Co3B2 (Imma)

This crystal was modelled from Ir3B2 (Imma; itself a constructed crystal) by replacing Ir by Co.

Method
Structure relaxed by PBEsol in the program VASP. Also run on that structure: r2SCAN (VASP). Relaxed separately: the machine-learned potential MACE-MPA-0.

Computing times, on virtual CPUs of a shared Intel Xeon server
Method | k-points | One run
PBEsol (VASP) | 11×11×11 | 4 min on 12 CPUs
r2SCAN (VASP) | 11×11×11 | 11 min on 16 CPUs
MACE-MPA-0 | n/a | under 1 s on 1 CPU
One run is the wall time to compute the 10-atom cell from scratch, at fixed geometry with those k-points, plus any analysis of its bands, orbitals and charges, which differs between methods.

A machine-learned potential finds that this structure, once disturbed, distorts and gains at least 88 meV per atom. The density of states is a broadened average over interpolated bands, and can be 20% or more from the value at the Fermi level itself. The spins were started parallel, and another order may lie lower.

Structure
The crystal is orthorhombic (Imma). Its primitive cell in JSON:
{"lattice_angstrom": [[0.0, 0.0, 2.5344], [0.0, 5.3391, 0.0], [-6.4628, -2.6696, -1.2672]], "species": ["B", "B", "B", "B", "Co", "Co", "Co", "Co", "Co", "Co"], "fractional": [[0.5652, 0.3152, 0.1304], [0.4348, 0.6848, 0.8696], [0.1257, 0.8757, 0.2513], [0.8743, 0.1243, 0.7487], [0.0, 0.5, 0.0], [0.0, 0.0, 0.0], [0.6732, 0.1786, 0.3465], [0.3268, 0.8214, 0.6535], [0.6732, 0.6679, 0.3465], [0.3268, 0.3321, 0.6535]]}

Properties
Method | Formation energy (eV/atom) | Spin moment per atom (μB) | Volume per atom (Å³) | Density of states at E_F (states/eV per atom)
PBEsol | −0.086 | 0.05 | 8.75 | 0.76
MACE-MPA-0 | −0.045 | n/a | 9.09 | n/a
r2SCAN | n/a | 0.30 | n/a | 0.48

It has no band gap in PBEsol, and the states at the Fermi level are mainly Co d.

Stability
At 0 K, MACE-MPA-0 finds it unstable against strain.